Relaxed point defects in SbAs7Ga8 (C2)

Each is one defect in a periodic cell, named by the atoms that it adds and removes. Nearby atoms may have rearranged, and its site needn't be the most stable one. Unless it was free, the lattice is the bulk crystal's, which may come from another functional.

One interstitial As atom (As22Ga24Sb3, charge -1), loosely relaxed in r2SCAN:
49
Lattice="6.3981 8.589 0.0003 6.3981 -8.589 0.0003 5.1186 0 -10.2416" pbc="T T T"
Sb 11.606 -2.877 -10.2
Sb 5.27 0.12 -10.22
Ga 9.653 4.563 -9.764
Ga 9.566 -1.328 -9.584
Ga 15.978 1.547 -9.476
As 8.667 2.429 -9.54
As 7.725 -2.83 -8.936
As 14.122 0.014 -8.926
Ga 12.161 1.387 -8.305
Ga 5.805 -1.477 -8.2
As 6.698 2.309 -8.234
Ga 12.089 -4.183 -8
As 10.226 5.725 -7.684
As 10.173 0.065 -7.637
As 10.127 -5.646 -7.549
Ga 8.247 -4.253 -7
Ga 14.752 -1.41 -7.025
Ga 8.212 1.317 -6.677
As 12.785 2.84 -6.451
As 12.831 -2.739 -6.231
As 6.358 -0.206 -6.162
Ga 10.856 -1.355 -5.758
Ga 4.501 1.416 -5.765
Ga 10.878 4.216 -5.828
As 8.99 -2.846 -5.128
As 2.594 0.001 -5.143
As 9.006 2.87 -5.011
Ga 13.457 1.434 -4.577
Ga 7.079 4.295 -4.438
Ga 7.044 -1.599 -4.334
As 5.144 -3.048 -3.864
As 11.55 0.072 -3.882
As 5.159 2.855 -3.886
Ga 3.286 -1.544 -3.352
Ga 9.66 -4.271 -3.273
Ga 9.67 1.454 -3.146
As 7.74 -5.711 -2.75
As 7.758 -0.003 -2.603
As 7.748 5.761 -2.611
Ga 5.807 1.357 -2.053
Ga 5.81 -4.447 -1.962
Ga 12.24 -1.372 -2.017
As 3.966 -0.171 -1.493
As 10.291 -2.729 -1.448
As 10.308 2.839 -1.235
Ga 2.211 1.45 -1.025
Ga 8.452 -1.31 -0.677
Ga 8.539 4.438 -0.713
Sb 6.546 2.94 -0.1

One interstitial As atom (As22Ga24Sb3, charge -3), loosely relaxed in r2SCAN:
49
Lattice="6.3981 8.589 0.0003 6.3981 -8.589 0.0003 5.1186 0 -10.2416" pbc="T T T"
Sb 17.689 -0.192 -10.183
Sb 11.595 -2.799 -10.145
Ga 9.105 4.511 -10.07
Ga 9.515 -1.349 -9.581
Ga 15.777 1.58 -9.572
As 15.28 -1.865 -9.332
As 7.68 -2.878 -9.001
As 7.639 2.823 -8.989
As 13.77 0.586 -8.687
Ga 12.211 -4.358 -8.161
Ga 11.881 1.872 -8.18
Ga 5.756 -1.647 -8.086
As 10.257 -5.746 -7.658
As 10.242 0.072 -7.682
As 10.539 5.305 -7.362
Ga 8.297 -4.336 -7.135
Ga 8.377 1.483 -7.021
Ga 8.564 6.796 -6.995
As 6.524 -0.04 -6.372
As 12.861 -2.915 -6.307
As 12.832 2.91 -6.196
Ga 4.529 1.282 -5.878
Ga 10.908 -1.432 -5.827
As 8.964 -2.891 -5.325
Ga 11.075 4.323 -5.34
As 9.034 8.451 -5.198
As 9.049 2.873 -5.065
Ga 13.513 1.274 -4.54
Ga 7.079 4.212 -4.453
Ga 7.174 -1.439 -4.408
As 5.174 2.69 -4.005
As 11.522 -0.026 -3.912
Ga 9.643 -4.495 -3.585
As 5.259 -2.761 -3.593
Ga 3.234 -1.413 -3.194
Ga 9.621 1.429 -3.188
As 7.754 -5.837 -2.675
As 7.704 5.742 -2.641
As 7.748 0.013 -2.487
Ga 11.988 -1.647 -2.104
Ga 5.75 1.383 -2.006
Ga 5.934 -4.351 -1.911
As 9.907 -2.894 -1.93
As 3.799 0.025 -1.292
As 10.302 2.942 -1.347
Ga 1.821 1.38 -0.654
Ga 8.386 4.394 -0.737
Ga 8.294 -0.975 -0.294
Sb 6.168 3.133 -0.093

One interstitial As atom (As22Ga24Sb3, charge +2, atomic moments summing to 0.6 μB), loosely relaxed in r2SCAN:
49
Lattice="6.3981 8.589 0.0003 6.3981 -8.589 0.0003 5.1186 0 -10.2416" pbc="T T T"
Sb 11.471 -2.878 -10.209
Sb 11.48 2.86 -10.224
Sb 11.459 -8.484 -10.093
Ga 9.488 -1.332 -9.567
Ga 15.79 1.6 -9.514
Ga 9.347 4.16 -9.378
As 7.669 -2.807 -8.891
As 14.056 0.031 -8.847
As 7.535 2.675 -8.839
Ga 12.139 -4.374 -8.199
Ga 12.146 1.391 -8.175
Ga 5.772 -1.49 -8.059
As 10.206 -0.013 -7.652
As 10.194 -5.704 -7.598
As 10.179 5.683 -7.584
Ga 8.322 -4.246 -7.003
Ga 14.728 -1.432 -6.985
Ga 8.303 1.322 -6.941
As 12.825 -2.878 -6.383
As 12.818 2.917 -6.387
As 6.388 -0.019 -6.226
Ga 10.883 -1.475 -5.835
Ga 4.468 1.45 -5.732
Ga 10.87 4.264 -5.721
As 9.005 -2.85 -5.089
As 2.589 0.019 -5.126
As 8.978 2.815 -5.124
Ga 7.069 4.221 -4.562
Ga 13.528 1.506 -4.539
Ga 7.102 -1.48 -4.402
As 11.496 0.163 -4.062
As 5.187 -2.906 -3.863
As 5.138 2.877 -3.845
Ga 3.371 -1.38 -3.29
Ga 9.621 -4.307 -3.226
Ga 9.553 1.463 -3.166
As 7.952 5.663 -2.774
As 7.7 -5.715 -2.594
Ga 12.545 -1.328 -2.607
As 7.709 -0.004 -2.559
Ga 5.741 -4.372 -1.991
Ga 5.759 1.372 -2.018
As 3.863 -0.011 -1.325
As 10.2 2.895 -1.286
As 9.921 -2.999 -1.103
Ga 2.042 1.483 -0.748
Ga 8.284 -1.246 -0.558
Ga 8.367 4.424 -0.638
As 5.777 6.193 -0.501

One interstitial As atom (As22Ga24Sb3, charge -2, atomic moments summing to 0.5 μB), loosely relaxed in r2SCAN:
49
Lattice="6.3981 8.589 0.0003 6.3981 -8.589 0.0003 5.1186 0 -10.2416" pbc="T T T"
Sb 11.563 -2.895 -10.178
Sb 17.842 -0.059 -10.229
Sb 11.304 3.064 -10.213
As 13.604 0.828 -9.654
Ga 9.542 -1.369 -9.56
Ga 15.881 1.621 -9.64
Ga 9.282 4.774 -9.548
As 15.009 -1.26 -9.096
As 7.71 -2.904 -8.979
As 7.735 2.881 -8.92
Ga 12.197 -4.434 -8.164
Ga 5.774 -1.593 -8.207
Ga 11.999 1.593 -8.111
As 10.214 -5.787 -7.634
As 10.228 -0.021 -7.618
As 10.425 5.511 -7.389
Ga 8.32 -4.323 -7.079
Ga 8.355 1.442 -7.021
Ga 14.817 -1.739 -6.799
As 6.456 -0.043 -6.451
As 12.786 -2.991 -6.266
As 12.884 2.832 -6.234
Ga 10.878 -1.493 -5.757
Ga 4.497 1.292 -5.827
Ga 11.008 4.195 -5.517
As 8.942 -2.905 -5.209
As 9 2.825 -5.085
As 8.994 8.498 -5.088
Ga 7.078 -1.426 -4.546
Ga 13.502 1.324 -4.431
Ga 7.051 4.179 -4.412
As 11.525 -0.033 -3.894
As 5.141 2.704 -3.93
As 5.202 -2.812 -3.781
Ga 9.626 -4.447 -3.432
Ga 3.237 -1.462 -3.165
Ga 9.61 1.395 -3.203
As 7.695 -0.033 -2.654
As 7.741 -5.785 -2.594
As 7.712 5.698 -2.607
Ga 12.114 -1.556 -2.071
Ga 5.852 -4.318 -2.012
Ga 5.773 1.369 -1.954
As 10.2 -2.986 -1.652
As 10.308 2.957 -1.421
As 3.848 -0.009 -1.275
Ga 8.42 -1.48 -0.819
Ga 8.375 4.322 -0.695
Ga 1.985 1.468 -0.617

One interstitial Sb atom (As21Ga24Sb4, charge +1), relaxed in r2SCAN:
49
Lattice="6.3981 8.589 0.0003 6.3981 -8.589 0.0003 5.1186 0 -10.2416" pbc="T T T"
Sb 11.443 -2.729 -10.201
Sb 17.63 -0.075 -10.051
Ga 9.598 4.474 -9.668
Ga 9.366 -1.156 -9.585
As 7.162 0.844 -9.47
Ga 15.802 1.654 -9.444
As 7.65 -2.803 -8.913
As 14.049 0.034 -8.914
Sb 7.634 3.165 -8.527
Ga 12.129 1.377 -8.245
Ga 11.904 -4.084 -8.061
Ga 5.69 -1.579 -8.067
As 10.198 0.064 -7.585
As 10.16 5.643 -7.566
As 10.154 -5.665 -7.532
Ga 8.279 -4.217 -6.99
Ga 14.711 -1.405 -7.038
Ga 8.385 1.435 -6.681
As 12.799 2.866 -6.446
As 12.782 -2.723 -6.256
As 6.399 -0.007 -6.276
Ga 10.872 -1.32 -5.7
Ga 4.492 1.443 -5.728
Ga 10.879 4.182 -5.741
As 2.592 0.004 -5.166
As 8.983 -2.776 -5.133
As 9.006 2.898 -4.883
Ga 13.483 1.454 -4.595
Ga 7.061 -1.443 -4.416
Ga 7.065 4.345 -4.448
As 5.197 -2.975 -3.908
As 5.15 2.923 -3.897
As 11.566 0.121 -3.847
Ga 3.282 -1.57 -3.425
Ga 9.672 -4.186 -3.271
Ga 9.682 1.465 -3.064
As 7.707 -5.592 -2.785
As 7.807 0.005 -2.591
As 7.745 5.779 -2.591
Ga 12.233 -1.391 -2.066
Ga 5.904 1.422 -2.134
Ga 5.754 -4.329 -1.933
As 4.129 -0.165 -1.651
Ga 2.362 1.391 -1.451
As 10.277 -2.749 -1.353
As 10.244 2.929 -1.211
Ga 8.396 4.44 -0.651
Ga 8.408 -1.314 -0.643
Sb 6.407 2.867 -0.041

One interstitial Sb atom (As21Ga24Sb4, charge +3), loosely relaxed in r2SCAN:
49
Lattice="6.3981 8.589 0.0003 6.3981 -8.589 0.0003 5.1186 0 -10.2416" pbc="T T T"
Ga 9.541 4.366 -9.626
Ga 9.461 -1.386 -9.498
Ga 15.698 1.253 -9.485
As 7.673 -2.907 -8.893
As 13.921 -0.191 -8.861
As 7.727 2.834 -8.905
Ga 12.115 1.318 -8.194
Ga 5.763 -1.595 -8.119
Ga 12.264 -4.23 -8.003
As 10.175 5.648 -7.658
As 10.23 -5.783 -7.613
As 10.191 -0.052 -7.615
Ga 8.301 -4.344 -7.021
Ga 8.31 1.367 -6.988
Ga 14.744 -1.498 -6.949
As 6.415 -0.046 -6.363
As 12.807 2.8 -6.382
As 12.829 -2.827 -6.176
Ga 10.849 4.185 -5.836
Ga 10.812 -1.481 -5.729
Ga 4.506 1.339 -5.722
As 8.96 -2.95 -5.121
As 8.958 2.808 -5.121
As 8.958 8.575 -5.12
Ga 7.107 -1.479 -4.512
Ga 13.411 1.342 -4.519
Ga 7.064 4.182 -4.406
As 5.08 -2.813 -4.077
As 11.505 -0.046 -3.88
As 5.108 2.797 -3.858
Ga 3.168 -1.491 -3.284
Ga 9.606 1.362 -3.26
Ga 9.618 -4.341 -3.219
As 7.687 -5.781 -2.629
As 7.726 -0.054 -2.624
As 7.743 5.645 -2.585
Ga 5.646 -4.228 -2.262
Ga 12.154 -1.593 -2.122
Ga 5.8 1.315 -2.044
As 3.985 -0.182 -1.367
As 10.246 -2.904 -1.346
As 10.19 2.826 -1.34
Ga 8.449 -1.394 -0.74
Ga 2.215 1.278 -0.742
Ga 8.378 4.365 -0.614
Sb 6.383 -5.795 -0.009
Sb 6.386 -2.825 -0.015
Sb 6.4 2.795 0
Sb 6.395 8.387 -0.004

One interstitial Sb atom (As21Ga24Sb4, charge -1), loosely relaxed in r2SCAN:
49
Lattice="6.3981 8.589 0.0003 6.3981 -8.589 0.0003 5.1186 0 -10.2416" pbc="T T T"
Sb 11.297 -2.636 -10.208
Sb 5.131 0.012 -10.193
Sb 11.441 2.849 -10.227
Ga 9.603 4.626 -9.675
Sb 13.622 -4.983 -9.647
Ga 9.259 -0.971 -9.475
Ga 15.925 1.546 -9.541
As 8.674 1.554 -8.976
As 7.69 -2.795 -8.906
As 14.106 0.001 -8.949
Ga 12.164 1.316 -8.229
Ga 11.868 -4.103 -8.062
Ga 5.792 -1.478 -8.142
As 10.143 -5.72 -7.572
As 10.223 5.752 -7.615
As 10.423 -0.175 -7.396
Ga 8.291 -4.237 -6.999
Ga 14.711 -1.418 -7.042
Ga 8.439 1.173 -6.694
As 12.785 2.883 -6.478
As 12.873 -2.878 -6.233
As 6.383 -0.055 -6.241
Ga 10.857 4.222 -5.807
Ga 4.462 1.413 -5.727
Ga 10.973 -1.55 -5.544
As 15.325 0.001 -5.169
As 8.951 -2.861 -5.079
As 8.982 2.84 -5.033
Ga 13.42 1.474 -4.622
Ga 7.017 -1.492 -4.394
Ga 7.08 4.232 -4.404
As 5.114 -2.964 -3.907
As 5.101 2.875 -3.872
As 11.55 0.085 -3.848
Ga 3.212 -1.525 -3.372
Ga 9.583 -4.29 -3.208
Ga 9.616 1.44 -3.142
As 7.642 -5.725 -2.754
As 7.687 0.02 -2.584
As 7.715 5.722 -2.581
Ga 12.214 -1.389 -2.053
Ga 5.701 1.365 -2.054
Ga 5.75 -4.33 -1.958
As 3.799 -0.079 -1.531
As 10.284 -2.695 -1.446
As 10.233 2.891 -1.255
Ga 1.95 1.401 -0.942
Ga 8.364 -1.34 -0.673
Ga 8.371 4.38 -0.623

One interstitial Sb atom (As21Ga24Sb4, charge -3), relaxed in r2SCAN:
49
Lattice="6.3981 8.589 0.0003 6.3981 -8.589 0.0003 5.1186 0 -10.2416" pbc="T T T"
Sb 11.687 -2.773 -10.186
Ga 15.97 1.755 -9.825
Ga 9.697 -1.283 -9.465
Ga 9.623 4.59 -9.539
As 13.975 0.446 -9.341
As 7.98 -2.921 -8.96
As 7.799 3.019 -8.891
Ga 6.056 -1.589 -8.308
Sb 15.655 -1.236 -8.277
Ga 12.22 -4.341 -8.132
Ga 12.189 1.586 -8.136
As 10.253 -5.772 -7.734
As 11.249 4.959 -7.731
As 10.297 0.088 -7.552
Ga 8.371 -4.398 -6.992
Ga 8.353 1.521 -7.009
Ga 4.077 0.651 -6.567
As 6.462 -0.019 -6.486
As 12.802 2.967 -6.237
As 12.544 -2.996 -6.128
Ga 8.283 6.637 -6.028
Ga 10.779 -1.393 -5.663
Ga 10.043 5.05 -5.636
As 8.916 -2.886 -5.118
As 8.884 2.934 -5.096
As 2.526 0.01 -4.774
Ga 7.013 -1.429 -4.588
Ga 13.493 1.52 -4.445
Ga 6.838 4.09 -4.304
As 4.936 2.648 -4.02
As 5.106 -2.723 -3.803
As 11.545 0.063 -3.841
Ga 9.607 1.482 -3.284
Ga 9.692 -4.316 -3.231
Ga 3.267 -1.358 -2.933
As 7.677 0.032 -2.766
As 7.709 5.727 -2.582
As 7.73 -5.625 -2.55
Ga 5.739 1.392 -2.112
Ga 5.844 -4.191 -2.035
Ga 12.189 -1.451 -2.024
As 10.282 3.055 -1.517
As 10.251 -2.796 -1.353
As 3.904 0.094 -1.109
Ga 8.449 -1.204 -0.846
Ga 8.417 4.405 -0.662
Ga 2.059 1.643 -0.613
Sb 6.38 2.866 -0.078
Sb 0.074 0.054 -0.002

One interstitial Sb atom (As21Ga24Sb4, charge +2, atomic moments summing to 0.6 μB), relaxed in r2SCAN:
49
Lattice="6.3981 8.589 0.0003 6.3981 -8.589 0.0003 5.1186 0 -10.2416" pbc="T T T"
Sb 11.515 8.396 -10.238
Ga 15.652 1.327 -9.575
Ga 9.6 4.386 -9.583
Ga 9.482 -1.412 -9.511
As 7.666 -2.913 -8.913
As 13.942 -0.178 -8.869
As 7.846 2.835 -8.868
Ga 12.119 1.306 -8.192
Ga 12.324 -4.295 -8.056
Ga 5.795 -1.56 -8.109
As 10.237 -5.785 -7.634
As 10.204 -0.083 -7.612
As 10.214 5.688 -7.634
Ga 8.31 -4.351 -7.034
Ga 14.744 -1.491 -6.951
Ga 8.365 1.376 -6.975
As 6.444 -0.02 -6.354
As 12.809 2.8 -6.38
As 12.834 -2.85 -6.215
Ga 10.856 4.196 -5.826
Ga 10.833 -1.499 -5.728
Ga 4.504 1.35 -5.739
As 8.959 -2.954 -5.12
As 8.959 2.824 -5.12
As 8.959 8.579 -5.119
Ga 7.084 -1.499 -4.513
Ga 13.409 1.347 -4.503
Ga 7.059 4.195 -4.42
As 5.077 -2.841 -4.038
As 11.471 -0.021 -3.887
As 5.107 2.799 -3.86
Ga 3.169 -1.489 -3.285
Ga 9.548 1.375 -3.267
Ga 9.606 -4.349 -3.206
As 7.677 -5.784 -2.611
As 7.711 -0.083 -2.628
As 7.7 5.688 -2.61
Ga 5.579 -4.296 -2.205
Ga 12.121 -1.557 -2.126
Ga 5.795 1.305 -2.046
As 3.972 -0.179 -1.363
As 10.066 2.832 -1.373
As 10.25 -2.914 -1.326
Ga 8.434 -1.411 -0.728
Ga 2.264 1.332 -0.662
Ga 8.315 4.389 -0.659
Sb 6.4 -5.871 -0.011
Sb 6.393 -2.864 -0.015
Sb 6.399 2.79 0.001

One interstitial Sb atom (As21Ga24Sb4, charge -2, atomic moments summing to 0.6 μB), loosely relaxed in r2SCAN:
49
Lattice="6.3981 8.589 0.0003 6.3981 -8.589 0.0003 5.1186 0 -10.2416" pbc="T T T"
Sb 11.67 -2.767 -10.169
Ga 16.01 1.737 -9.83
Ga 9.698 -1.258 -9.489
Ga 9.66 4.505 -9.545
As 14.063 0.354 -9.359
As 7.993 -2.899 -8.983
As 7.789 3.013 -8.897
Ga 6.088 -1.577 -8.303
Sb 15.7 -1.266 -8.152
Ga 12.223 1.478 -8.203
Ga 12.226 -4.331 -8.133
As 10.269 -5.782 -7.746
As 10.289 0.081 -7.56
As 11.191 4.998 -7.626
Ga 8.414 -4.368 -7.032
Ga 8.358 1.524 -7.023
As 6.473 -0.023 -6.473
Ga 4.1 0.686 -6.518
As 12.789 3.003 -6.401
As 12.526 -3.005 -6.123
Ga 8.23 6.656 -5.958
Ga 10.768 -1.392 -5.672
Ga 9.986 5.06 -5.532
As 8.912 -2.881 -5.126
As 8.867 2.918 -5.089
As 8.845 -8.502 -4.794
Ga 7.017 -1.438 -4.579
Ga 13.396 1.605 -4.45
Ga 6.825 4.074 -4.302
As 4.924 2.625 -4.01
As 5.083 -2.677 -3.774
As 11.518 0.075 -3.847
Ga 9.594 1.481 -3.269
Ga 9.689 -4.316 -3.238
Ga 3.217 -1.315 -2.952
As 7.703 0.003 -2.747
As 7.697 -5.583 -2.557
As 7.701 5.72 -2.583
Ga 5.752 1.358 -2.129
Ga 5.821 -4.154 -2.013
Ga 12.205 -1.437 -2.036
As 10.299 3.042 -1.509
As 10.307 -2.828 -1.348
As 3.891 0.113 -1.127
Ga 8.469 -1.278 -0.857
Ga 8.449 4.415 -0.672
Ga 2.053 1.664 -0.641
Sb 6.435 2.846 -0.116
Sb 0.112 0.044 -0.017

One interstitial Sb atom (As21Ga24Sb4, charge -4, atomic moments summing to 0.5 μB), loosely relaxed in r2SCAN:
49
Lattice="6.3981 8.589 0.0003 6.3981 -8.589 0.0003 5.1186 0 -10.2416" pbc="T T T"
Sb 11.695 -2.763 -10.181
Ga 15.963 1.745 -9.813
Ga 9.698 -1.276 -9.472
Ga 9.538 4.688 -9.447
As 13.981 0.414 -9.342
As 7.953 -2.887 -8.986
As 7.781 3.004 -8.878
Ga 6.007 -1.596 -8.298
Sb 15.631 -1.317 -8.291
Ga 12.18 1.587 -8.16
Ga 12.219 -4.321 -8.125
As 10.25 -5.748 -7.739
As 11.293 4.916 -7.65
As 10.305 0.089 -7.555
Ga 8.376 -4.36 -7.034
Ga 8.345 1.493 -7.026
Ga 4.082 0.625 -6.636
As 6.474 -0.046 -6.476
As 12.824 2.968 -6.269
As 12.57 -2.984 -6.118
Ga 8.306 6.666 -5.992
Ga 10.789 -1.391 -5.668
Ga 10.041 5.046 -5.598
As 8.926 -2.889 -5.141
As 8.877 2.921 -5.11
As 2.571 0.058 -4.764
Ga 7.021 -1.462 -4.589
Ga 13.489 1.511 -4.456
Ga 6.844 4.081 -4.289
As 4.941 2.626 -4.001
As 5.112 -2.731 -3.773
As 11.539 0.072 -3.849
Ga 9.684 -4.315 -3.267
Ga 9.605 1.487 -3.286
Ga 3.274 -1.35 -2.934
As 7.691 0.022 -2.778
As 7.725 -5.627 -2.557
As 7.713 5.734 -2.581
Ga 5.772 1.395 -2.083
Ga 5.844 -4.197 -2.007
Ga 12.186 -1.443 -2.039
As 10.275 3.048 -1.503
As 10.281 -2.832 -1.401
As 3.9 0.103 -1.11
Ga 8.479 -1.23 -0.875
Ga 8.401 4.413 -0.665
Ga 2.043 1.648 -0.617
Sb 6.329 2.937 -0.067
Sb 0.071 0.058 -0.012

One interstitial Ga atom (As21Ga25Sb3, charge +3), relaxed in r2SCAN:
49
Lattice="6.3981 8.589 0.0003 6.3981 -8.589 0.0003 5.1186 0 -10.2416" pbc="T T T"
Ga 9.411 -1.319 -9.607
Ga 16.026 1.628 -9.61
Ga 9.524 4.383 -9.569
As 7.708 2.861 -8.955
As 7.674 -2.872 -8.915
As 14.167 -0.013 -8.948
Ga 12.166 -1.375 -8.263
Ga 12.173 -4.448 -8.215
Ga 5.777 -1.497 -8.211
Ga 12.177 1.487 -8.215
As 10.195 -5.726 -7.609
As 10.163 0.027 -7.624
As 10.259 5.685 -7.647
Ga 8.31 -4.288 -7.017
Ga 14.856 -1.446 -6.966
Ga 8.193 1.513 -6.98
As 12.808 -2.871 -6.353
As 6.4 -0.026 -6.358
As 12.828 2.859 -6.324
Ga 4.476 1.392 -5.773
Ga 10.879 4.262 -5.773
Ga 10.777 -1.439 -5.659
As 8.923 -2.896 -5.105
As 2.574 0.006 -5.091
As 8.968 2.866 -5.117
Ga 7.056 -1.453 -4.471
Ga 13.456 1.395 -4.469
Ga 7.077 4.195 -4.34
As 5.106 -2.849 -3.899
As 11.515 0.015 -3.855
As 5.086 2.847 -3.895
Ga 9.591 -4.307 -3.224
Ga 3.194 -1.444 -3.216
Ga 9.581 1.409 -3.232
As 7.715 -5.748 -2.598
As 7.679 0.007 -2.623
As 7.69 5.746 -2.589
Ga 5.693 -4.476 -2.211
Ga 12.119 -1.505 -2.037
Ga 5.737 1.37 -2.045
As 10.248 -2.898 -1.329
As 3.815 0.028 -1.344
As 10.196 2.883 -1.334
Ga 8.465 -1.349 -0.772
Ga 1.982 1.502 -0.669
Ga 8.399 4.412 -0.668
Sb 6.373 -2.894 -0.06
Sb 6.399 2.875 -0.043
Sb 6.388 8.557 -0.005

One interstitial Ga atom (As21Ga25Sb3, charge +1), relaxed in r2SCAN:
49
Lattice="6.3981 8.589 0.0003 6.3981 -8.589 0.0003 5.1186 0 -10.2416" pbc="T T T"
Ga 9.522 -1.321 -9.6
Ga 15.897 1.532 -9.527
Ga 9.397 4.276 -9.529
As 7.717 -2.847 -8.915
As 14.089 0.008 -8.905
As 7.6 2.792 -8.89
Ga 12.144 -4.36 -8.202
Ga 12.169 1.34 -8.172
Ga 5.831 -1.382 -8.087
As 10.192 -0.011 -7.651
As 10.206 -5.722 -7.618
As 10.227 5.726 -7.626
Ga 8.325 -4.283 -7.012
Ga 14.718 -1.434 -7.015
Ga 8.332 1.43 -6.977
As 12.808 -2.87 -6.377
As 12.815 2.879 -6.378
As 6.425 0.059 -6.243
Ga 10.857 -1.471 -5.816
Ga 4.442 1.436 -5.731
Ga 10.885 4.278 -5.748
As 8.961 -2.864 -5.123
As 8.96 2.887 -5.12
As 8.96 8.576 -5.121
Ga 13.479 1.441 -4.511
Ga 7.034 4.279 -4.493
Ga 7.061 -1.473 -4.43
As 11.493 0.067 -4.01
As 5.112 -2.872 -3.864
As 5.108 2.876 -3.869
Ga 9.586 1.431 -3.263
Ga 9.597 -4.284 -3.235
Ga 3.201 -1.434 -3.225
As 7.716 -5.719 -2.623
As 7.727 -0.011 -2.596
As 7.689 5.729 -2.615
Ga 12.082 -1.376 -2.167
Ga 5.749 1.34 -2.072
Ga 5.773 -4.363 -2.037
As 10.205 -2.849 -1.33
As 3.83 0.008 -1.337
As 10.318 2.788 -1.344
Ga 2.023 1.535 -0.712
Ga 8.519 4.276 -0.715
Ga 8.4 -1.32 -0.645
Sb 6.397 -8.528 -0.009
Sb 6.403 -2.869 -0.002
Sb 6.398 2.783 -0.001
Ga 6.403 5.739 -0.006

Sb in place of one Ga atom (As56Ga63Sb9, charge +2), loosely relaxed in r2SCAN:
128
Lattice="-7.6777 -5.726 -10.2422 -11.5167 2.863 10.2413 -6.3981 14.315 -0.0003" pbc="T T T"
As -11.515 0.007 -8.922
As -11.523 5.726 -8.923
Ga -13.438 7.099 -8.212
As -8.98 -2.862 -7.644
As -8.992 2.856 -7.639
As -15.378 5.72 -7.642
Ga -10.869 -1.438 -7.027
Ga -10.882 4.29 -7.01
As -12.791 -2.859 -6.375
As -6.394 -0.008 -6.362
As -12.791 2.857 -6.363
As -12.79 8.581 -6.362
Ga -8.324 1.41 -5.758
Ga -14.739 4.263 -5.775
Ga -14.725 9.999 -5.785
As -10.244 -0.001 -5.13
As -10.244 5.717 -5.118
As -16.63 8.579 -5.142
As -10.235 11.443 -5.12
Ga -5.726 -1.443 -4.478
Ga -12.151 1.412 -4.474
Ga -12.147 7.136 -4.479
Ga -18.567 9.943 -4.544
As -7.675 -2.865 -3.901
As -14.099 0.004 -3.891
As -7.696 2.863 -3.876
As -14.081 5.711 -3.885
Ga -16.026 7.102 -3.288
Ga -9.531 -1.391 -3.241
Ga -16.017 1.43 -3.22
Ga -9.61 4.292 -3.218
Ga -9.599 10.02 -3.223
As -11.538 -2.774 -2.737
As -5.098 -0.001 -2.601
As -11.506 2.862 -2.608
As -17.897 5.7 -2.604
As -11.493 8.583 -2.607
Ga -19.868 7.04 -2.102
Ga -13.518 -1.449 -2.008
Ga -7.036 1.381 -2.032
Ga -13.461 4.223 -2.027
Ga -7.059 7.09 -2.023
Ga -13.397 10.007 -2.048
As -15.39 -2.855 -1.327
As -8.967 0.033 -1.323
As -15.371 2.868 -1.318
As -8.972 5.732 -1.318
As -15.25 8.493 -1.342
As -8.969 11.455 -1.318
Ga -17.211 -1.326 -0.668
Ga -10.792 1.547 -0.674
Ga -17.198 4.366 -0.669
Ga -4.389 4.386 -0.671
Ga -10.783 7.257 -0.671
Sb -17.217 10.096 -0.673
Ga -10.773 12.986 -0.678
Sb -12.8 0.028 -0.001
Sb -0.008 0.002 -0.004
Sb -19.204 2.859 0.003
Sb -6.4 2.875 -0.001
Sb -12.785 5.725 -0.008
Sb -6.402 8.589 0.005
Sb -12.777 11.457 0.011
Sb -19.347 8.476 0.054
Ga -14.743 13.023 0.641
Ga -14.823 1.535 0.682
Ga -2.006 1.528 0.669
Ga -21.206 4.372 0.673
Ga -8.407 4.39 0.674
Ga -8.406 10.111 0.671
Ga -21.272 10.168 0.693
Ga -14.787 7.197 0.751
As -16.629 0.005 1.322
As -10.229 2.874 1.321
As -16.627 5.705 1.325
As -10.226 8.593 1.32
As -10.224 14.325 1.316
As -16.588 11.544 1.44
Ga -18.543 1.366 2.033
Ga -5.74 1.366 2.016
Ga -12.145 4.228 2.04
Ga -5.752 7.087 2.035
Ga -12.129 9.949 2.039
Ga -18.609 12.863 2.048
Ga -18.509 7.042 2.108
As -14.096 2.861 2.604
As -7.703 5.722 2.605
As -14.08 8.583 2.622
As -20.508 11.448 2.619
As -14.099 14.324 2.603
Ga -9.6 1.432 3.225
Ga -15.99 4.274 3.244
Ga -9.598 7.145 3.225
Ga -22.405 12.886 3.232
Ga -9.599 12.865 3.204
Ga -15.977 9.957 3.288
As -11.51 5.72 3.883
As -17.915 8.579 3.907
As -11.51 11.447 3.883
As -17.906 14.316 3.89
Ga -13.458 1.415 4.482
Ga -7.064 4.268 4.474
Ga -13.448 7.12 4.501
Ga -19.859 9.996 4.492
Ga -13.457 12.849 4.458
As -8.966 2.858 5.122
As -15.36 5.715 5.125
As -8.961 8.577 5.118
As -15.361 11.449 5.13
Ga -10.873 4.272 5.771
Ga -17.258 7.121 5.791
Ga -10.871 9.98 5.755
Ga -17.276 12.857 5.774
As -12.81 2.858 6.365
As -12.81 8.584 6.37
As -19.21 11.443 6.367
As -12.827 14.306 6.351
Ga -14.72 4.288 7.023
Ga -14.73 9.998 7.023
Ga -14.743 15.738 7.011
As -10.227 5.726 7.638
As -16.625 8.585 7.648
As -16.626 14.312 7.638
Ga -12.179 7.088 8.217
Ga -18.578 15.68 8.212
As -14.091 5.732 8.923
As -14.101 11.452 8.927
Ga -15.925 12.976 9.564
